Relaxed structures from a DFT study of Fe on Si's site at the perfect screw dislocation in Si (Fd-3m)

They can include metastable forms and reference structures, such as a clean host or a free molecule. Learned potentials proposed many of the starting structures, and made any amorphous part.

The defect in the dipole's cell (FeSi575, charge -1, net moment 3 μB), relaxed in r2SCAN:
576
Lattice="20.3435 -18.8596 1.9249 19.8426 18.8596 -1.9245 0 0 15.3992" pbc="T T T"
Si 28.891 9.813 -0.948
Si 13.278 8.973 -0.691
Si 26.657 9.07 -0.723
Si 13.278 6.616 -0.629
Si 15.5 9.776 -0.551
Si 24.409 13.007 -0.567
Si 17.763 5.877 -0.461
Si 24.439 5.927 -0.528
Si 19.971 9.04 -0.489
Si 22.194 9.844 -0.53
Si 15.494 12.134 -0.512
Si 22.185 12.202 -0.477
Si 19.982 6.683 -0.449
Si 17.714 12.935 -0.437
Si 17.793 3.522 -0.323
Si 17.685 15.29 -0.298
Si 19.9 16.104 -0.282
Si 13.572 -0.453 0.045
Si 15.737 0.364 -0.033
Si 39.041 0.378 0.028
Si 19.845 18.456 -0.032
Si 5.594 0.439 0.083
Si 28.796 0.503 0.311
Si 13.507 -2.812 0.356
Si 26.79 -2.704 0.445
Si 5.486 2.784 0.358
Si 34.521 3.463 0.402
Si 32.305 2.635 0.529
Si 11.321 -3.702 0.643
Si 7.718 3.509 0.604
Si 11.307 -6.021 0.72
Si 7.711 5.884 0.697
Si 29.128 -6.706 0.806
Si 30.017 6.663 0.857
Si 30.023 9.024 0.928
Si 9.055 -6.688 1.048
Si 9.925 6.656 1.042
Si 9.925 9.02 0.958
Si 31.339 -5.94 1.156
Si 27.77 5.986 1.183
Si 12.156 9.776 1.19
Si 25.546 9.848 1.248
Si 12.205 2.679 1.345
Si 27.764 3.662 1.266
Si 14.408 5.848 1.342
Si 25.543 12.212 1.308
Si 31.138 -3.603 1.369
Si 6.76 -2.666 1.382
Si 16.631 6.648 1.438
Si 23.326 6.707 1.409
Si 16.622 9.005 1.391
Si 23.318 9.064 1.378
Si 18.844 9.808 1.435
Si 14.369 12.92 1.399
Si 4.54 -3.489 1.508
Si 25.57 2.792 1.528
Si 14.425 3.489 1.488
Si 21.106 5.903 1.483
Si 18.833 12.164 1.482
Si 21.051 12.968 1.471
Si 33.421 -2.83 1.613
Si 10.286 -0.55 1.601
Si 18.919 2.735 1.635
Si 21.132 3.546 1.614
Si 21.02 15.322 1.614
Si 25.511 0.437 1.839
Si 33.417 -0.48 1.871
Si 23.348 -0.384 1.908
Si 35.656 0.341 1.942
Si 2.193 0.416 1.913
Si 12.405 0.354 1.879
Si 18.993 0.384 1.9
Si 16.785 -0.431 1.95
Si 6.674 -0.341 2.03
Si 19.15 -16.128 2.19
Si 21.363 -15.311 2.206
Si 21.298 -3.538 2.2
Si 16.837 -2.784 2.18
Si 23.516 -2.727 2.239
Si 21.345 -12.956 2.333
Si 19.093 -6.7 2.332
Si 21.313 -5.893 2.337
Si 14.623 -3.589 2.287
Si 28.068 -3.496 2.339
Si 35.644 2.692 2.28
Si 4.363 3.578 2.283
Si 16.881 -12.223 2.377
Si 23.564 -12.152 2.403
Si 16.877 -9.864 2.424
Si 23.564 -9.795 2.43
Si 19.099 -9.057 2.377
Si 14.633 -5.945 2.417
Si 14.657 -13.031 2.471
Si 25.787 -6.637 2.484
Si 10.154 -2.774 2.511
Si 12.414 -9.093 2.626
Si 25.783 -8.989 2.561
Si 12.418 -6.743 2.631
Si 28.011 -5.848 2.643
Si 31.16 3.47 2.574
Si 8.814 2.868 2.651
Si 31.155 5.837 2.706
Si 28.856 0.489 2.85
Si 8.71 0.562 2.93
Si 28.894 9.825 2.907
Si 7.934 -5.869 3.04
Si 11.059 5.852 3.035
Si 32.493 -6.73 3.103
Si 28.926 2.818 3.097
Si 7.945 -3.499 3.157
Si 11.062 3.485 3.177
Si 13.282 6.642 3.226
Si 26.667 6.708 3.164
Si 13.273 9.005 3.16
Si 26.664 9.067 3.15
Fe 30.092 -2.695 3.264
Si 24.442 5.929 3.33
Si 15.5 9.786 3.299
Si 22.191 9.838 3.317
Si 15.49 12.143 3.334
Si 24.406 12.998 3.271
Si 17.757 5.87 3.385
Si 19.977 6.677 3.397
Si 19.968 9.034 3.358
Si 22.183 12.195 3.369
Si 17.71 12.943 3.414
Si 34.683 -3.583 3.471
Si 3.388 -2.719 3.49
Si 15.565 2.699 3.469
Si 17.782 3.513 3.521
Si 24.464 3.574 3.454
Si 36.903 -2.784 3.562
Si 22.252 2.765 3.558
Si 17.68 15.3 3.552
Si 19.894 16.107 3.573
Si 26.789 -0.347 3.695
Si 3.239 -0.378 3.827
Si 36.864 -0.43 3.804
Si 15.608 0.356 3.824
Si 22.304 0.413 3.823
Si 39.073 0.384 3.846
Si 19.827 18.458 3.84
Si 13.382 -0.46 3.926
Si 20.112 -0.402 3.852
Si 5.405 0.437 3.901
Si 32.464 0.354 3.925
Si 22.496 -16.093 4.104
Si 18.021 -15.353 4.148
Si 17.961 -3.569 4.118
Si 20.175 -2.755 4.092
Si 24.737 -3.484 4.198
Si 13.492 -2.804 4.205
Si 5.474 2.797 4.208
Si 18.005 -12.993 4.28
Si 24.693 -12.926 4.33
Si 20.226 -12.181 4.267
Si 20.226 -9.822 4.304
Si 22.449 -9.014 4.341
Si 15.758 -6.727 4.329
Si 22.453 -6.652 4.284
Si 17.977 -5.924 4.25
Si 27.013 -2.673 4.256
Si 30.382 -0.588 4.342
Si 34.519 3.49 4.267
Si 13.54 -12.246 4.442
Si 15.759 -9.084 4.364
Si 24.681 -5.845 4.371
Si 32.3 2.683 4.42
Si 26.916 -12.138 4.498
Si 13.54 -9.892 4.504
Si 26.922 -9.779 4.504
Si 11.259 -3.527 4.458
Si 7.659 3.69 4.489
Si 29.157 -6.632 4.644
Si 11.266 -5.902 4.555
Si 7.673 6.011 4.559
Si 29.148 -9.002 4.74
Si 30.023 6.645 4.697
Si 9.93 9.047 4.798
Si 30.021 9.01 4.77
Si 9.05 -6.67 4.906
Si 9.924 6.684 4.88
Si 31.39 -5.886 4.971
Si 31.449 -3.522 5.026
Si 27.81 5.869 5.038
Si 12.152 9.818 5.046
Si 27.827 3.491 5.136
Si 25.531 9.869 5.093
Si 6.769 -2.697 5.202
Si 12.214 2.649 5.221
Si 14.408 5.835 5.187
Si 16.623 9.003 5.238
Si 23.311 9.065 5.228
Si 25.529 12.224 5.16
Si 4.546 -3.505 5.344
Si 14.434 3.472 5.34
Si 21.098 5.906 5.331
Si 16.631 6.643 5.287
Si 23.317 6.708 5.258
Si 18.846 9.807 5.283
Si 18.837 12.165 5.327
Si 14.375 12.927 5.255
Si 21.058 12.972 5.319
Si 33.638 -2.786 5.435
Si 25.592 2.776 5.375
Si 8.69 0.533 5.451
Si 18.91 2.737 5.479
Si 21.123 3.55 5.458
Si 21.031 15.328 5.46
Si 25.712 0.432 5.646
Si 6.571 -0.372 5.734
Si 23.484 -0.376 5.747
Si 33.678 -0.429 5.737
Si 18.973 0.384 5.722
Si 16.782 -0.435 5.751
Si 2.192 0.414 5.811
Si 35.838 0.378 5.794
Si 12.301 0.323 5.872
Si 19.164 -16.124 6.032
Si 21.377 -15.313 6.05
Si 21.327 -3.527 6.037
Si 16.83 -2.785 6.017
Si 14.619 -3.595 6.13
Si 23.56 -2.721 6.066
Si 35.684 2.715 6.121
Si 4.358 3.575 6.138
Si 21.357 -12.956 6.179
Si 16.885 -12.21 6.229
Si 19.104 -9.047 6.228
Si 19.102 -6.691 6.183
Si 21.324 -5.883 6.185
Si 14.664 -13.013 6.332
Si 23.577 -12.15 6.252
Si 16.882 -9.852 6.275
Si 23.575 -9.792 6.279
Si 25.806 -6.641 6.337
Si 14.633 -5.95 6.257
Si 12.408 -9.092 6.447
Si 25.802 -9.005 6.407
Si 12.409 -6.734 6.432
Si 28.073 -3.485 6.361
Si 8.822 2.757 6.355
Si 28.032 -5.849 6.517
Si 10.161 -2.883 6.504
Si 31.128 3.48 6.458
Si 31.138 5.849 6.567
Si 28.891 9.811 6.749
Si 10.267 -0.577 6.778
Si 30.379 -0.539 6.784
Si 7.916 -5.864 6.898
Si 30.312 -2.861 6.944
Si 11.041 5.854 6.872
Si 32.484 -6.674 6.962
Si 7.912 -3.498 7.037
Si 11.03 3.484 6.995
Si 26.657 6.717 6.962
Si 13.276 8.984 6.99
Si 26.657 9.067 6.97
Si 28.918 2.757 7.1
Si 13.277 6.624 7.061
Si 15.5 9.778 7.147
Si 24.408 13.007 7.132
Si 17.762 5.878 7.237
Si 24.441 5.921 7.168
Si 19.982 6.683 7.249
Si 19.97 9.041 7.211
Si 22.192 9.845 7.169
Si 15.495 12.135 7.182
Si 22.183 12.203 7.224
Si 34.729 -3.581 7.345
Si 3.408 -2.722 7.332
Si 15.582 2.706 7.326
Si 24.459 3.565 7.292
Si 17.716 12.935 7.263
Si 36.931 -2.778 7.439
Si 22.245 2.763 7.396
Si 17.793 3.523 7.374
Si 17.704 15.29 7.411
Si 19.912 16.104 7.426
Si 32.422 0.341 7.626
Si 22.297 0.408 7.62
Si 13.571 -0.454 7.743
Si 3.368 -0.378 7.685
Si 20.089 -0.404 7.673
Si 26.679 -0.37 7.702
Si 36.878 -0.428 7.705
Si 15.736 0.364 7.664
Si 39.065 0.389 7.724
Si 19.85 18.457 7.67
Si 5.593 0.44 7.782
Si 20.175 -2.755 7.925
Si 22.489 -16.091 7.964
Si 18.048 -15.33 7.992
Si 17.957 -3.563 7.958
Si 18.02 -12.978 8.127
Si 20.237 -12.174 8.111
Si 22.448 -6.659 8.134
Si 17.971 -5.919 8.096
Si 24.668 -3.501 8.065
Si 13.504 -2.813 8.053
Si 28.781 0.553 8.056
Si 5.486 2.785 8.056
Si 34.533 3.481 8.104
Si 24.693 -12.928 8.189
Si 20.23 -9.819 8.15
Si 15.754 -9.081 8.214
Si 22.451 -9.015 8.188
Si 15.751 -6.723 8.179
Si 24.672 -5.859 8.219
Si 26.894 -2.698 8.188
Si 32.317 2.664 8.24
Si 13.527 -12.229 8.296
Si 11.319 -3.703 8.341
Si 7.718 3.508 8.303
Si 26.908 -12.126 8.396
Si 13.526 -9.865 8.352
Si 26.914 -9.774 8.383
Si 11.306 -6.022 8.418
Si 7.712 5.883 8.394
Si 29.152 -6.663 8.514
Si 29.149 -9.027 8.601
Si 30.016 6.67 8.556
Si 30.022 9.028 8.627
Si 9.054 -6.689 8.746
Si 9.926 6.653 8.739
Si 9.926 9.016 8.655
Si 31.366 -5.895 8.875
Si 27.763 6.006 8.881
Si 12.161 9.759 8.883
Si 25.547 9.845 8.944
Si 31.361 -3.524 8.994
Si 12.204 2.679 9.04
Si 27.752 3.689 8.961
Si 14.407 5.848 9.034
Si 25.543 12.211 9.006
Si 6.756 -2.667 9.084
Si 16.63 6.648 9.136
Si 23.326 6.705 9.104
Si 16.62 9.006 9.091
Si 23.318 9.063 9.076
Si 18.842 9.807 9.136
Si 14.376 12.911 9.101
Si 4.535 -3.489 9.21
Si 25.568 2.793 9.229
Si 14.425 3.489 9.183
Si 21.105 5.902 9.18
Si 18.829 12.164 9.184
Si 21.049 12.968 9.174
Si 33.588 -2.8 9.265
Si 10.285 -0.551 9.3
Si 18.918 2.735 9.331
Si 21.131 3.545 9.308
Si 21.016 15.321 9.326
Si 25.502 0.433 9.532
Si 33.491 -0.455 9.557
Si 16.784 -0.431 9.646
Si 23.337 -0.382 9.606
Si 2.197 0.415 9.615
Si 12.405 0.354 9.577
Si 18.992 0.384 9.593
Si 35.71 0.362 9.638
Si 6.671 -0.342 9.73
Si 19.161 -16.118 9.888
Si 21.371 -15.304 9.905
Si 21.286 -3.539 9.888
Si 16.836 -2.784 9.87
Si 23.498 -2.725 9.923
Si 21.351 -12.949 10.031
Si 19.093 -6.698 10.028
Si 21.311 -5.893 10.033
Si 14.623 -3.589 9.981
Si 35.66 2.707 9.979
Si 4.361 3.573 9.983
Si 16.887 -12.215 10.076
Si 23.569 -12.147 10.102
Si 16.88 -9.858 10.122
Si 23.57 -9.789 10.13
Si 19.101 -9.054 10.075
Si 14.633 -5.943 10.115
Si 14.664 -13.018 10.172
Si 25.794 -6.626 10.193
Si 28.045 -3.492 10.245
Si 10.154 -2.775 10.21
Si 12.415 -9.09 10.325
Si 25.789 -8.982 10.264
Si 12.418 -6.742 10.329
Si 8.812 2.864 10.35
Si 31.155 3.485 10.278
Si 28.031 -5.86 10.377
Si 31.152 5.849 10.408
Si 28.791 0.569 10.55
Si 8.708 0.559 10.629
Si 28.893 9.828 10.607
Si 7.933 -5.869 10.739
Si 11.059 5.845 10.732
Si 32.507 -6.752 10.796
Si 28.904 2.876 10.807
Si 7.945 -3.499 10.857
Si 30.245 -2.772 10.928
Si 11.061 3.48 10.874
Si 13.284 6.63 10.922
Si 26.663 6.716 10.867
Si 13.276 8.989 10.857
Si 26.662 9.073 10.852
Si 24.439 5.932 11.029
Si 15.498 9.783 11.003
Si 22.191 9.837 11.016
Si 15.485 12.141 11.044
Si 24.407 12.995 10.971
Si 17.756 5.869 11.084
Si 19.977 6.675 11.095
Si 19.968 9.032 11.057
Si 22.183 12.194 11.069
Si 17.705 12.941 11.119
Si 34.705 -3.594 11.182
Si 3.385 -2.722 11.197
Si 15.564 2.7 11.167
Si 17.782 3.512 11.219
Si 24.456 3.578 11.151
Si 36.917 -2.787 11.275
Si 22.246 2.767 11.257
Si 17.657 15.296 11.277
Si 19.878 16.104 11.287
Si 26.754 -0.337 11.415
Si 3.236 -0.381 11.531
Si 20.102 -0.401 11.548
Si 36.876 -0.433 11.51
Si 15.608 0.357 11.522
Si 22.292 0.417 11.52
Si 19.82 18.454 11.55
Si 13.383 -0.459 11.625
Si 5.403 0.433 11.603
Si 32.493 0.353 11.591
Si 39.081 0.382 11.551
Si 22.495 -16.095 11.804
Si 18.034 -15.344 11.848
Si 17.949 -3.569 11.811
Si 20.157 -2.754 11.78
Si 17.974 -5.924 11.947
Si 24.631 -3.49 11.911
Si 13.494 -2.804 11.903
Si 30.373 -0.556 11.86
Si 5.471 2.791 11.909
Si 18.01 -12.987 11.98
Si 24.688 -12.933 12.03
Si 20.229 -12.18 11.966
Si 20.222 -9.823 12.003
Si 22.444 -9.019 12.04
Si 15.756 -6.726 12.028
Si 22.438 -6.66 11.983
Si 26.848 -2.67 12.018
Si 34.518 3.485 11.965
Si 13.54 -12.241 12.143
Si 15.759 -9.083 12.063
Si 24.659 -5.852 12.072
Si 32.296 2.679 12.111
Si 26.911 -12.153 12.197
Si 13.54 -9.888 12.204
Si 26.91 -9.799 12.205
Si 11.261 -3.527 12.156
Si 7.656 3.68 12.189
Si 11.267 -5.901 12.255
Si 7.668 5.998 12.26
Si 29.139 -9.047 12.449
Si 29.142 -6.689 12.368
Si 30.02 6.651 12.4
Si 9.926 9.015 12.504
Si 30.02 9.014 12.472
Si 9.051 -6.669 12.606
Si 9.921 6.66 12.583
Si 31.393 -6.028 12.702
Si 27.803 5.884 12.747
Si 31.391 -3.711 12.795
Si 12.155 9.764 12.756
Si 25.531 9.87 12.797
Si 6.771 -2.699 12.903
Si 12.215 2.648 12.921
Si 27.814 3.51 12.85
Si 14.408 5.834 12.89
Si 16.623 9 12.94
Si 23.311 9.066 12.928
Si 25.53 12.224 12.861
Si 4.549 -3.506 13.046
Si 14.434 3.47 13.041
Si 21.097 5.906 13.031
Si 16.631 6.641 12.988
Si 23.316 6.71 12.958
Si 18.846 9.805 12.983
Si 18.837 12.163 13.029
Si 14.359 12.916 12.966
Si 21.058 12.97 13.019
Si 33.573 -2.821 13.109
Si 25.578 2.79 13.078
Si 8.69 0.53 13.151
Si 18.908 2.737 13.179
Si 21.12 3.551 13.16
Si 21.032 15.327 13.162
Si 33.651 -0.462 13.425
Si 6.571 -0.374 13.435
Si 18.971 0.384 13.423
Si 25.682 0.447 13.358
Si 16.78 -0.434 13.451
Si 23.458 -0.372 13.451
Si 2.187 0.409 13.516
Si 35.818 0.355 13.491
Si 12.303 0.323 13.572
Si 19.165 -16.127 13.734
Si 21.272 -3.533 13.737
Si 16.83 -2.784 13.718
Si 21.376 -15.317 13.751
Si 14.619 -3.594 13.83
Si 23.479 -2.719 13.771
Si 35.672 2.697 13.82
Si 4.354 3.567 13.84
Si 21.353 -12.961 13.88
Si 16.883 -12.214 13.929
Si 19.099 -9.052 13.928
Si 19.092 -6.696 13.882
Si 21.31 -5.889 13.885
Si 14.662 -13.017 14.032
Si 23.572 -12.159 13.952
Si 16.878 -9.856 13.975
Si 23.564 -9.803 13.979
Si 25.78 -6.661 14.034
Si 14.633 -5.949 13.958
Si 27.99 -3.506 14.049
Si 12.408 -9.09 14.148
Si 25.79 -9.022 14.106
Si 12.41 -6.732 14.133
Si 8.822 2.754 14.058
Si 28.002 -5.876 14.218
Si 10.165 -2.884 14.204
Si 31.122 3.473 14.153
Si 31.135 5.844 14.265
Si 30.357 -0.618 14.38
Si 10.268 -0.578 14.478
Si 7.917 -5.864 14.598
Si 30.23 -2.93 14.643
Si 11.042 5.847 14.578
Si 32.491 -6.747 14.687
Si 7.916 -3.498 14.737
Si 11.031 3.479 14.699
Si 26.656 6.721 14.673
Si 28.917 2.734 14.794
Si 3.408 -2.722 15.032
Si 15.582 2.706 15.029
Si 24.454 3.574 14.999
Si 34.619 -3.591 15.075
Si 22.242 2.766 15.1
Si 36.855 -2.791 15.152
Si 32.381 0.302 15.298
Si 22.29 0.412 15.33
Si 3.369 -0.378 15.386
Si 20.084 -0.403 15.378
Si 26.662 -0.367 15.395
Si 36.844 -0.44 15.414
Si 20.164 -2.754 15.64
Si 22.484 -16.097 15.666
Si 18.038 -15.343 15.692
Si 17.95 -3.564 15.667
Si 24.596 -3.517 15.738
Si 18.012 -12.989 15.827
Si 20.23 -12.183 15.812
Si 22.431 -6.67 15.832
Si 17.969 -5.921 15.799
Si 24.685 -12.938 15.89
Si 20.222 -9.828 15.851
Si 15.753 -9.083 15.916
Si 22.441 -9.025 15.888
Si 15.749 -6.725 15.88
Si 24.65 -5.872 15.915
Si 13.525 -12.234 15.996
Si 26.9 -12.14 16.095
Si 13.525 -9.868 16.052
Si 26.9 -9.794 16.082
Si 29.134 -9.058 16.298
